Relaxed structures: amorphous SiO2/HfO2 with an oxide layer of 50% Nb and 50% Sr

Each slab has the added oxide between SiO2 below and HfO2 above. Learned potentials melted, quenched and relaxed it. DFT then relaxed only its middle, for up to 12 steps.

A slab (Hf24Nb4O110Si24Sr4), relaxed in r2SCAN:
166
Lattice="10.5 0 0 0 10.5 0 0 0 29" pbc="T T F"
O 1.223 1.496 5.084
O 0.797 4.043 5.077
O 8.543 4.627 5.053
O 10.306 6.548 5.075
O 5.775 4.204 5.314
O 3.434 2.932 5.368
O 0.224 9.252 5.412
Si 10.056 5 5.557
Si 1.808 2.898 5.693
Si 1.114 0.074 5.865
Si 7.151 4.893 5.877
O 6.842 6.506 5.909
O 2.092 7.518 5.905
O 2.669 10.062 5.918
Si 0.482 7.724 5.957
O 4.549 8.046 6.215
Si 4.738 3.371 6.271
Si 3.081 8.616 6.553
Si 5.918 7.465 6.846
O 5.706 2.26 7.041
O 0.391 0.531 7.233
O 10.038 4.964 7.188
O 1.788 3.089 7.33
O 7.397 4.171 7.323
O 6.677 8.809 7.328
O 8.363 1.619 7.418
O 4.088 4.281 7.467
O 0.072 7.45 7.532
Si 7.131 2.637 7.808
Si 9.507 0.617 8.041
O 5.611 6.534 8.138
O 2.691 8.867 8.118
O 8.942 9.605 8.145
Si 2.647 4.184 8.203
O 1.87 5.605 8.192
Si 0.286 5.98 8.213
Si 7.537 9.067 8.673
O 7.775 7.502 9.191
O 9.828 1.379 9.446
O 6.915 2.541 9.441
Si 6.44 6.628 9.487
O 2.858 3.485 9.61
O 10.311 5.752 9.734
Si 2.768 9.204 9.737
O 6.907 9.923 9.88
O 4.302 9.781 10.017
O 1.917 0.06 10.199
O 6.468 5.206 10.257
O 5.584 7.517 10.539
O 2.392 7.95 10.606
Si 9.747 1.982 10.918
Si 5.598 10.035 10.869
Si 6.832 2.184 11.02
O 9.791 3.617 11.13
Si 2.832 3.612 11.2
Si 0.1 5.061 11.172
O 5.715 1.076 11.383
O 8.273 1.641 11.568
O 1.627 4.639 11.561
Si 1.866 0.716 11.715
O 4.187 4.367 11.652
Si 5.718 4.81 11.654
O 2.727 2.139 11.812
O 0.316 1.303 11.883
O 7.864 7.478 11.934
O 6.567 3.463 12.031
Si 6.27 7.561 12.012
O 10.23 6.13 12.321
O 5.771 9.125 12.324
O 5.738 6.123 12.675
Sr 1.71 7.891 12.785
O 2.241 10.187 12.846
Nb 8.782 6.921 13.569
O 9.93 8.707 13.78
O 8.251 5.211 13.915
Sr 8.7 2.821 13.957
O 7.309 7.652 14.484
O 10.05 1.052 14.809
Sr 6.167 9.711 14.787
O 6.718 1.532 14.853
Nb 10.038 9.852 15.287
O 9.963 6.666 15.365
O 2.287 7.283 15.35
Sr 6.536 5.642 15.662
O 8.452 9.64 16.345
Si 3.52 7.566 16.411
O 4.343 8.999 16.44
O 1.006 9.408 16.368
O 8.021 3.511 16.497
O 4.565 6.414 16.513
Hf 6.514 2.275 16.581
O 1.376 4.923 16.561
Nb 0.775 6.635 16.551
O 5.038 3.611 16.68
O 2.505 7.625 17.792
O 6.279 0.658 17.925
O 10.184 7.965 18.042
O 7.113 5.725 18.066
O 3.017 2.767 18.179
O 10.15 2.915 18.224
O 10.153 5.485 18.21
O 6.676 8.451 18.235
O 10.144 0.099 18.345
Hf 8.514 9.281 18.392
Hf 1.308 9.378 18.444
Hf 4.963 9.522 18.378
O 3.07 10.421 18.355
Nb 4.577 3.936 18.52
Hf 1.311 4.042 18.51
Hf 8.438 4.131 18.492
O 3.121 5.2 18.495
O 6.534 3.229 18.626
Hf 6.645 6.791 19.623
O 4.674 7.894 19.602
Hf 3.009 1.395 19.775
Hf 10.111 1.527 19.764
Hf 6.603 1.575 19.845
Hf 3.05 6.725 19.778
Hf 10.107 6.735 19.814
O 8.433 7.883 19.931
O 8.185 0.088 20.045
O 1.359 2.599 20.048
O 4.689 2.626 19.998
O 8.4 2.619 20
O 1.372 7.91 19.985
O 5.018 5.339 20.083
O 1.336 0.084 20.228
O 4.948 0.106 20.185
O 1.287 5.319 20.206
O 8.414 5.348 20.237
O 3.105 1.218 21.865
O 6.61 1.218 21.865
O 10.098 1.221 21.87
O 3.114 6.473 21.87
O 6.609 6.471 21.874
O 10.108 6.473 21.879
O 3.109 3.944 22.056
O 6.608 3.943 22.065
O 10.106 3.947 22.068
O 3.105 9.192 22.064
O 6.608 9.19 22.066
O 10.104 9.193 22.071
Hf 4.857 10.306 22.348
Hf 1.359 5.063 22.355
Hf 4.859 5.062 22.353
Hf 8.356 5.063 22.36
Hf 1.355 10.31 22.353
Hf 8.354 10.31 22.354
Hf 3.107 2.475 23.447
Hf 6.605 2.47 23.451
Hf 10.104 2.475 23.455
Hf 3.107 7.724 23.457
Hf 6.606 7.723 23.461
Hf 10.106 7.726 23.464
O 1.354 1.183 23.821
O 4.857 1.179 23.817
O 8.352 1.18 23.828
O 1.365 6.431 23.829
O 4.857 6.428 23.83
O 8.355 6.43 23.836
O 1.36 3.623 23.877
O 4.853 3.62 23.877
O 8.354 3.622 23.884
O 1.356 8.874 23.885
O 4.856 8.872 23.881
O 8.354 8.874 23.889

A slab (Hf24Nb4O110Si24Sr4), relaxed in r2SCAN:
166
Lattice="10.5 0 0 0 10.5 0 0 0 30" pbc="T T F"
O 5.078 5.465 5.529
O 4.267 8.167 5.476
O 4.216 2.88 5.604
O 3.462 0.288 5.719
O 9.48 2.924 5.916
O 1.594 2.156 5.998
O 6.843 3.628 5.968
O 1.657 8.867 6.115
Si 5.261 3.991 6.229
Si 5.203 6.975 6.155
Si 3.259 9.254 6.226
Si 3.172 1.799 6.275
O 6.788 7.422 6.257
O 10.28 0.239 6.351
O 8.656 5.58 6.438
Si 0.085 1.847 6.547
Si 8.335 3.964 6.543
O 9.494 8.159 6.487
Si 0.212 9.227 6.838
Si 8.275 7.118 6.919
O 4.516 6.729 7.595
O 4.916 3.97 7.841
O 3.715 9.208 7.796
O 3.427 1.845 7.886
O 0.013 2.103 8.149
O 8.313 3.641 8.123
O 8.092 7.309 8.539
O 0.502 9.185 8.457
Si 3.869 7.798 8.594
Si 4.4 2.756 8.815
Si 9.313 2.744 9.017
O 2.362 7.375 9.022
O 5.733 1.923 9.21
O 8.381 1.532 9.602
Si 1.047 8.147 9.565
O 10.356 7.085 9.879
O 4.77 7.753 9.938
Si 8.751 7.275 10.009
O 3.595 3.158 10.146
O 10.04 3.674 10.121
Si 6.922 1.811 10.262
O 8.088 6.085 10.891
O 8.47 8.649 10.893
O 1.359 9.005 10.913
O 7.146 3.179 11.117
O 6.509 0.634 11.29
O 3.457 0.797 11.353
Si 3.074 2.416 11.532
Si 4.508 7.345 11.486
O 1.422 2.459 11.553
Si 0.256 3.579 11.584
O 3.234 6.377 11.665
O 0.948 4.983 12.012
O 5.841 6.694 12.169
O 4.257 8.756 12.228
Si 7.367 6.184 12.346
O 9.48 3.12 12.528
Si 1.124 8.93 12.514
Si 8.57 8.856 12.503
Si 3.731 10.251 12.537
Si 7.865 3.268 12.577
Si 2.042 5.97 12.741
O 3.738 2.981 12.835
Si 6.522 0.614 12.91
O 10.077 9.327 12.945
O 1.164 7.379 12.958
O 7.462 4.763 13.112
O 8.243 7.359 13.159
O 7.507 9.84 13.215
O 2.231 9.937 13.224
O 7.183 2.022 13.421
O 4.999 0.308 13.46
O 2.598 5.581 14.149
O 10.238 4.593 14.881
Sr 3.996 3.92 14.95
Sr 10.035 7.114 15.144
O 1.597 8.384 15.609
O 6.724 6.136 15.655
O 6.542 0.075 15.942
Sr 5.631 8.222 15.925
O 1.898 2.924 16.009
O 7.277 3.004 16.097
Sr 1.445 0.383 16.306
Nb 0.538 4.108 16.38
Hf 7.448 4.865 16.819
O 1.386 5.865 16.773
O 4.001 6.497 16.839
O 9.894 9.618 16.854
Nb 6.573 1.504 16.971
O 4.837 2.415 16.975
Nb 2.368 7.471 16.955
O 9.841 2.71 17.126
O 9.249 5.745 17.051
O 3.58 9.267 17.065
O 6.021 4.852 18.315
O 7.946 1.29 18.468
O 0.491 7.702 18.529
O 5.512 0.666 18.646
O 5.582 7.918 18.62
O 2.864 0.848 18.729
O 0.424 4.274 18.701
Hf 9.688 9.368 18.706
O 3.309 4.29 18.791
O 8.368 7.755 18.798
O 0.047 0.848 18.871
Hf 4.185 2.433 18.895
O 8.394 4.232 18.863
Hf 4.465 6.079 18.925
O 3.03 7.689 18.906
Nb 9.679 2.602 19.026
Hf 9.642 6.064 19.023
Hf 4.247 9.532 18.982
O 5.779 2.695 20.159
Hf 6.93 7.902 20.234
Hf 1.578 0.781 20.311
Hf 6.939 0.807 20.25
Hf 1.831 4.331 20.266
Hf 6.953 4.396 20.264
Hf 1.645 7.763 20.348
O 0.557 9.471 20.383
O 0.536 2.622 20.488
O 0.586 6.029 20.517
O 5.811 6.114 20.495
O 5.775 9.584 20.531
O 8.304 9.717 20.526
O 3.042 2.532 20.716
O 8.354 2.493 20.702
O 3.134 6.01 20.715
O 8.358 6.041 20.701
O 3.057 9.584 20.692
O 1.948 0.82 22.372
O 7.198 0.817 22.373
O 1.948 4.318 22.374
O 7.196 4.319 22.374
O 1.948 7.819 22.371
O 7.198 7.815 22.371
O 4.476 0.82 22.573
O 9.728 0.816 22.572
O 4.476 4.322 22.572
O 9.726 4.314 22.573
O 4.477 7.82 22.57
O 9.726 7.817 22.57
Hf 3.365 2.57 22.857
Hf 8.615 2.565 22.858
Hf 3.365 6.071 22.857
Hf 8.616 6.066 22.857
Hf 3.365 9.569 22.857
Hf 8.616 9.568 22.857
Hf 0.704 0.815 23.96
Hf 5.951 0.818 23.959
Hf 0.702 4.314 23.959
Hf 5.95 4.319 23.96
Hf 0.701 7.815 23.958
Hf 5.953 7.818 23.959
O 1.999 2.567 24.33
O 7.246 2.567 24.329
O 1.999 6.069 24.331
O 7.25 6.07 24.331
O 1.999 9.567 24.33
O 7.248 9.57 24.328
O 4.805 2.571 24.385
O 10.058 2.564 24.384
O 4.808 6.072 24.384
O 10.059 6.066 24.382
O 4.807 9.568 24.384
O 10.058 9.565 24.384

A slab (Hf24Nb4O110Si24Sr4), relaxed in r2SCAN:
166
Lattice="10.5 0 0 0 10.5 0 0 0 30" pbc="T T F"
O 6.141 0.869 5.471
O 5.346 5.989 5.649
O 4.824 8.987 5.592
O 6.362 3.542 5.697
O 8.602 1.873 5.758
O 3.577 0.885 6.091
Si 7.016 2.098 6.098
Si 4.957 0.007 6.199
O 0.947 1.643 6.232
O 10.083 3.88 6.221
O 1.465 5.712 6.325
O 9.335 6.486 6.282
Si 5.143 7.518 6.259
Si 9.977 2.309 6.567
Si 5.979 4.816 6.627
O 6.708 7.78 6.739
Si 10.425 5.354 6.777
Si 2.174 0.802 6.912
O 1.809 9.721 6.883
O 3.753 7.246 7.122
Si 7.979 6.825 7.157
O 7.331 5.355 7.346
Si 2.366 6.455 7.476
O 6.782 2.084 7.71
O 5.356 10.391 7.797
O 5.014 4.557 7.908
O 1.222 7.476 8.021
O 9.706 1.882 8.113
Si 1.21 9.049 8.231
O 10.347 5.186 8.393
O 2.41 1.189 8.508
O 8.545 7.534 8.477
O 10.334 9.829 8.506
Si 6.513 0.741 8.568
O 2.702 5.34 8.603
O 7.905 10.429 8.586
Si 9.359 0.531 8.947
Si 4.13 4.897 9.224
O 2.172 9.477 9.565
O 3.911 3.311 9.666
Si 2.276 0.588 10.001
O 5.952 1.294 9.977
Si 10.228 4.966 10.027
Si 8.782 7.437 10.121
O 10.071 3.381 10.271
O 8.909 5.813 10.417
O 9.184 0.905 10.475
Si 4.689 2.187 10.537
O 4.794 5.613 10.518
Sr 4.712 8.601 10.571
O 10.026 8.217 10.668
O 3.658 0.941 10.783
O 1.103 1.248 10.886
O 7.382 7.964 10.866
O 0.969 5.359 11.027
Si 10.14 2.031 11.13
O 5.228 3.116 11.761
Si 4.714 4.672 11.969
O 3.135 9.071 12.202
O 3.158 4.672 12.275
Si 1.6 5.078 12.524
Si 7.352 8.345 12.511
O 9.579 2.214 12.589
O 5.736 8.527 12.692
Sr 0.279 9.188 12.726
O 8.185 9.609 12.992
O 5.625 5.366 13.066
O 7.975 7.008 13.296
O 0.947 3.889 13.368
O 1.597 6.471 13.354
Nb 3.954 8.843 13.849
O 0.891 0.755 13.946
Nb 0.135 2.299 14.266
Si 5.326 5.798 14.63
O 4.462 7.14 14.61
Sr 7.083 0.661 14.677
O 4.695 10.247 14.655
O 10.344 7.55 14.821
O 2.233 8.547 14.793
Si 1.437 7.126 14.869
Nb 8.538 6.875 15.113
O 8.985 2.115 15.181
O 4.7 4.609 15.486
O 6.685 6.062 15.517
O 7.873 8.426 15.867
O 9.176 5.362 16.058
O 1.868 6.213 16.082
O 0.527 2.943 16.157
O 7.109 3.281 16.294
O 2.415 1.072 16.404
Hf 8.965 3.429 16.884
O 6.328 0.158 17.012
Si 1.834 2.378 17.011
Hf 5.906 4.629 17.111
O 2.822 3.621 17.183
Sr 3.655 10.047 17.52
Hf 6.996 8.875 17.655
O 9.593 0.263 17.813
Hf 2.334 5.383 17.854
O 4.347 5.81 18.104
O 0.38 4.488 18.313
O 5.525 3.209 18.392
O 7.853 5.027 18.357
O 5.37 8.11 18.361
O 8.462 7.725 18.546
O 1.226 2.084 18.555
Hf 6.465 1.332 18.663
O 8.23 2.545 18.684
O 1.012 6.936 18.698
Hf 9.655 5.985 18.968
O 1.692 9.792 19.088
Nb 0.136 0.51 19.192
O 4.589 1.122 19.203
O 7.279 10.032 19.374
O 2.758 4.47 19.801
Hf 4.878 6.686 19.876
Hf 4.38 3.009 20.162
Hf 1.02 3.407 20.216
Hf 7.644 3.845 20.202
Hf 1.222 8.231 20.214
O 5.797 4.856 20.319
O 9.569 4.573 20.436
Hf 8.246 8.613 20.371
O 10.023 9.64 20.42
O 10.178 1.85 20.618
O 3.025 7.318 20.608
O 6.429 2.218 20.686
O 9.866 7.179 20.7
O 6.573 7.396 20.718
O 2.679 2.144 20.8
O 1.134 3.253 22.372
O 4.627 3.256 22.37
O 8.135 3.253 22.369
O 1.133 8.502 22.367
O 4.627 8.505 22.367
O 8.135 8.503 22.365
O 1.137 0.726 22.562
O 4.635 0.73 22.561
O 8.137 0.728 22.563
O 1.138 5.975 22.563
O 4.635 5.979 22.562
O 8.137 5.977 22.557
Hf 6.387 7.095 22.848
Hf 9.888 7.094 22.85
Hf 2.885 1.847 22.855
Hf 6.387 1.845 22.853
Hf 9.887 1.844 22.855
Hf 2.885 7.096 22.853
Hf 8.138 4.511 23.95
Hf 1.137 4.509 23.956
Hf 4.635 4.512 23.953
Hf 1.136 9.758 23.952
Hf 4.635 9.761 23.951
Hf 8.136 9.757 23.95
O 2.885 3.22 24.327
O 6.385 3.22 24.321
O 9.886 3.217 24.325
O 2.883 8.469 24.323
O 6.386 8.469 24.316
O 9.885 8.466 24.319
O 2.887 0.411 24.381
O 6.386 0.409 24.38
O 9.887 0.407 24.381
O 2.888 5.662 24.383
O 6.389 5.66 24.377
O 9.885 5.66 24.379

A slab (Hf24Nb4O110Si24Sr4), relaxed in r2SCAN:
166
Lattice="10.5 0 0 0 10.5 0 0 0 30" pbc="T T F"
O 1.266 4.502 5.491
O 0.423 7.21 5.599
O 9.204 5.132 5.668
O 2.024 1.841 5.816
O 6.231 4.824 5.856
O 7.524 7.031 5.924
O 1.295 9.807 5.884
O 9.134 9.117 6.039
O 6.347 9.361 6.005
Si 0.225 5.643 6.055
O 3.734 3.728 6.2
Si 2.143 3.384 6.32
Si 7.704 5.474 6.262
Si 0.193 8.676 6.324
O 3.873 10.435 6.408
Si 2.305 0.413 6.55
Si 7.675 8.526 6.486
Si 4.957 4.532 6.884
Si 5.14 9.681 7.081
O 4.251 5.845 7.523
O 0.579 5.734 7.649
O 7.866 5.01 7.811
O 4.654 8.32 7.82
O 1.551 3.405 7.862
O 0.396 8.59 7.916
O 2.048 0.667 8.133
O 5.615 3.677 8.101
O 7.579 8.41 8.111
O 5.914 10.472 8.283
O 7.849 2.363 8.55
Si 7.139 3.821 8.63
Si 4.088 7.032 8.61
Si 1.022 4.642 8.774
O 2.556 7.418 8.96
Si 7.001 9.549 9.106
Si 1.189 8.236 9.264
O 8.23 0.016 9.524
Si 2.292 0.448 9.689
O 10.21 4.69 9.774
O 3.891 0.412 9.913
O 2.197 4.94 9.875
O 4.873 6.571 9.943
Si 7.829 1.511 9.969
O 0.064 7.393 10.089
O 1.578 9.554 10.108
O 7.198 4.255 10.182
O 6.282 1.584 10.498
O 1.756 1.722 10.518
O 6.407 8.927 10.463
Si 10.126 5.998 10.761
Si 4.865 1.055 11.037
O 8.774 1.934 11.202
O 8.645 6.103 11.407
Si 2.116 5.07 11.514
Si 7.508 4.927 11.6
Si 4.844 6.449 11.565
O 4.071 2.303 11.731
Si 2.439 2.195 11.928
O 0.748 5.859 11.942
O 3.465 5.751 12.033
O 6.089 5.527 12.105
Si 5.954 9.106 12.056
O 1.912 3.668 12.232
O 5.045 10.442 12.156
O 4.911 7.868 12.273
O 8.043 3.869 12.706
Si 8.636 2.263 12.804
O 2.028 1.131 13.028
O 7.106 9.18 13.098
O 10.232 10.419 13.089
Sr 9.298 8.379 13.271
O 10.096 2.432 13.546
O 7.547 1.532 13.702
Si 0.548 1.02 13.826
Sr 5.585 3.185 14.129
O 3.153 2.837 14.721
O 8.706 6.691 14.839
O 4.981 0.903 14.933
Sr 9.514 4.511 15.128
Hf 6.962 0.12 15.247
O 1.117 0.999 15.334
O 8.579 9.48 15.392
Nb 3.179 1.19 15.526
O 7.445 3.857 15.856
O 4.925 4.535 15.894
O 6.093 8.755 15.864
O 3.257 9.645 16.063
Hf 8.051 7.761 16.282
Sr 2.711 4.387 16.614
O 0.508 5.562 16.655
O 3.516 6.755 16.665
Nb 4.383 8.34 16.675
O 7.116 0.947 16.956
Nb 6.29 4.64 17.085
O 6.793 6.44 17.154
O 3.261 1.837 17.251
O 9.506 7.679 17.644
Nb 0.094 6.306 18.283
O 6.373 3.21 18.437
O 4.59 8.311 18.52
O 4.862 5.149 18.654
O 1.914 5.045 18.823
O 9.174 5.159 18.757
O 1.691 7.491 18.795
O 1.655 10.209 18.822
O 8.678 10.205 18.864
O 5.186 0.372 19.048
Hf 7.12 1.254 19.023
Hf 10.41 0.786 19.13
Hf 3.243 1.082 19.214
O 9.056 2.288 19.233
Hf 3.457 6.505 19.194
O 1.349 2.21 19.443
O 6.828 7.976 20.132
O 3.722 2.731 20.203
Hf 5.428 3.932 20.291
Hf 1.875 3.878 20.426
Hf 8.612 3.98 20.353
O 10.275 7.856 20.372
Hf 1.61 8.832 20.385
Hf 8.531 8.88 20.419
Hf 5.251 9.192 20.367
O 6.934 2.582 20.657
O 3.477 7.881 20.673
O 7.007 5.15 20.831
O 0.02 4.669 20.885
O 3.503 5.196 20.864
O 3.352 10.397 20.858
O 6.993 10.41 20.852
O 10.483 10.443 20.872
O 1.724 3.958 22.506
O 5.228 3.95 22.509
O 8.724 3.954 22.506
O 1.719 9.204 22.505
O 5.226 9.201 22.511
O 8.716 9.204 22.509
O 1.725 1.229 22.707
O 5.225 1.226 22.714
O 8.723 1.229 22.709
O 1.723 6.481 22.691
O 5.222 6.475 22.699
O 8.72 6.478 22.695
Hf 3.473 0.115 23.001
Hf 6.974 0.112 23.002
Hf 10.472 0.115 22.995
Hf 3.47 5.362 22.989
Hf 6.972 5.359 22.989
Hf 10.471 5.364 22.983
Hf 1.725 2.7 24.091
Hf 5.226 2.697 24.096
Hf 8.726 2.7 24.093
Hf 1.721 7.945 24.085
Hf 5.223 7.942 24.089
Hf 8.721 7.943 24.088
O 3.474 1.548 24.528
O 6.976 1.546 24.53
O 10.476 1.548 24.522
O 3.472 3.988 24.461
O 6.977 3.987 24.464
O 10.474 3.989 24.457
O 3.469 6.793 24.515
O 6.971 6.791 24.516
O 10.473 6.793 24.511
O 3.467 9.233 24.463
O 6.97 9.231 24.469
O 10.468 9.234 24.46

A slab (Hf24Nb4O110Si24Sr4), relaxed in r2SCAN:
166
Lattice="10.5 0 0 0 10.5 0 0 0 30" pbc="T T F"
O 4.432 2.27 5.445
O 1.666 3.479 5.562
O 6.175 0.134 5.73
O 9.395 3.806 5.789
O 7.003 2.709 5.863
O 8.606 9.774 6.114
Si 5.783 1.675 6.172
Si 3.135 2.977 6.178
O 7.207 5.324 6.405
O 6.801 7.912 6.387
O 0.163 8.031 6.437
Si 0.353 3.848 6.513
Si 7.929 3.869 6.516
Si 7.053 9.508 6.557
O 0.58 0.2 6.67
O 3.737 4.37 6.743
O 2.503 6.864 6.89
Si 10.016 9.482 6.854
O 0.433 5.36 7.13
O 2.725 1.775 7.184
Si 6.63 6.561 7.292
Si 0.928 6.899 7.343
Si 3.577 5.791 7.489
O 5.041 6.431 7.581
Si 1.262 1.297 7.673
O 0.365 2.667 7.66
O 5.627 1.62 7.807
O 8.175 3.65 8.102
O 6.676 9.743 8.13
O 9.646 9.429 8.422
O 7.392 6.573 8.737
Si 6.426 0.661 8.864
O 2.892 5.455 8.92
O 0.65 7.372 8.898
O 1.536 0.612 9.102
O 7.923 1.244 9.127
Si 8.188 2.807 9.472
Si 10.239 8.517 9.609
O 5.513 0.481 10.135
O 9.537 3.201 10.302
Si 7.801 6.842 10.281
O 8.91 8.013 10.408
Si 3.344 5.541 10.487
O 6.996 3.094 10.562
O 4.438 6.751 10.574
Si 1.488 0.171 10.675
O 0.528 9.343 10.712
O 8.501 5.528 10.839
O 3.005 10.068 10.824
O 3.813 4.139 11.234
O 2.027 6.13 11.158
Si 4.429 0.111 11.265
O 6.709 7.354 11.389
Si 9.321 4.318 11.478
O 1.015 1.173 11.784
Si 5.108 7.604 11.781
O 5.149 9.272 11.913
O 4.214 1.499 12.065
Si 7.164 2.7 12.171
O 0.165 4.747 12.198
Si 4.278 3.089 12.433
O 7.614 1.216 12.527
Si 1.217 5.939 12.505
O 8.456 3.619 12.668
Sr 7.727 9.354 12.735
O 5.832 3.334 12.833
O 0.581 7.346 12.906
O 4.517 7.137 13.172
Sr 10.121 1.735 13.556
O 2.177 5.468 13.701
O 3.443 3.263 13.803
O 9.32 8.405 14.426
O 2.767 8.76 14.428
Si 2.306 4.128 14.578
O 6.418 8.223 14.557
O 0.903 3.358 14.723
Nb 0.91 8.15 14.656
Nb 4.53 7.996 15.007
O 0.729 9.882 15.553
O 8.263 5.768 15.689
O 4.511 6.355 15.751
O 1.239 6.888 15.847
Hf 8.029 7.793 15.774
O 4.871 10.109 15.792
O 7.757 10.308 15.89
O 2.397 1.629 16.213
O 9.983 1.706 16.206
O 2.667 4.389 16.158
Si 6.288 10.239 16.629
Nb 0.913 2.7 16.765
Hf 2.656 10.13 16.764
O 3.377 8.237 16.891
Hf 9.667 10.245 16.985
O 7.391 3.252 17.125
Nb 8.503 4.708 17.193
O 9.256 8.368 17.191
O 6.449 8.657 17.203
Sr 4.349 2.748 17.289
O 10.348 4.35 17.31
Hf 2.959 6.203 17.304
O 6.143 0.944 17.731
O 1.007 10.162 18.021
O 3.608 0.471 18.317
O 7.73 6.104 18.259
O 4.73 6.338 18.51
O 1.513 6.756 18.538
O 8.617 0.508 18.614
O 1.088 2.225 18.587
O 3.117 4.452 18.758
Hf 6.232 7.647 18.924
Hf 7.229 2.249 19.021
O 5.635 3.419 19.42
O 8.551 3.923 19.447
Hf 1.243 0.426 19.936
O 7.958 8.091 19.911
O 5.288 8.915 19.926
Sr 0.974 4.245 19.969
Hf 4.456 0.124 20.101
Hf 4.505 5.059 20.06
Hf 8.291 5.781 20.232
Hf 1.432 7.72 20.201
O 10.447 9.162 20.232
O 2.622 9.316 20.184
Hf 8.637 9.937 20.325
O 6.53 0.986 20.541
O 6.326 6.169 20.634
O 10.129 6.367 20.689
O 9.987 1.125 20.757
O 2.904 1.356 20.752
O 2.928 6.339 20.776
O 4.715 5.103 22.35
O 1.216 5.101 22.352
O 8.225 5.102 22.351
O 1.217 10.351 22.351
O 4.719 10.355 22.351
O 8.225 10.35 22.351
O 1.217 2.379 22.547
O 4.713 2.382 22.544
O 8.214 2.379 22.549
O 4.713 7.63 22.547
O 8.211 7.628 22.549
O 1.213 7.629 22.55
Hf 2.965 1.267 22.834
Hf 6.463 1.269 22.835
Hf 9.965 1.266 22.834
Hf 2.962 6.518 22.836
Hf 6.461 6.517 22.837
Hf 9.963 6.516 22.837
Hf 1.216 3.852 23.936
Hf 4.714 3.853 23.934
Hf 8.217 3.853 23.936
Hf 1.214 9.103 23.936
Hf 4.714 9.104 23.936
Hf 8.214 9.102 23.936
O 2.964 5.149 24.309
O 6.465 5.147 24.306
O 9.967 5.147 24.311
O 2.964 10.398 24.307
O 6.466 10.398 24.305
O 9.966 10.396 24.309
O 2.966 2.707 24.36
O 6.462 2.708 24.36
O 9.966 2.706 24.358
O 2.965 7.958 24.361
O 6.46 7.956 24.364
O 9.961 7.956 24.361
